Relaxed structures from a DFT study of the gas-phase insertion AlH(CH3)2 + SiF2 → Al(SiHF2)(CH3)2

They can include metastable forms and fragments. Learned potentials proposed many of the starting structures.

A free molecule (1 Al, 2 C, 2 F, 7 H and 1 Si atoms, singlet), relaxed in ωB97X-D3(BJ):
13
pbc="F F F"
Al -0.13 -0.222 0.032
C -0.608 -0.988 -1.694
H -0.951 -2.033 -1.624
H -1.431 -0.403 -2.144
H 0.228 -0.943 -2.412
C -0.636 -0.99 1.751
H 0.255 -1.412 2.252
H -1.377 -1.801 1.665
H -1.039 -0.227 2.439
F 0.347 3.024 -0.731
Si 1.183 1.865 0.017
H 1.635 2.472 1.3
F 2.525 1.659 -0.852

An intermediate (1 Al, 2 C, 2 F, 7 H and 1 Si atoms, singlet), relaxed in ωB97X-D3(BJ):
13
pbc="F F F"
Al -0.058 0.128 0.012
C 1.778 -0.49 0.047
H 2.298 -0.148 0.958
H 2.351 -0.11 -0.815
H 1.829 -1.591 0.027
C -0.765 1.935 -0.028
H -0.457 2.503 0.867
H -0.397 2.493 -0.905
H -1.867 1.95 -0.064
H -0.996 -0.845 -1.116
F -1.076 -0.876 1.191
Si -1.901 -1.908 -0.086
F -0.741 -3.041 -0.088
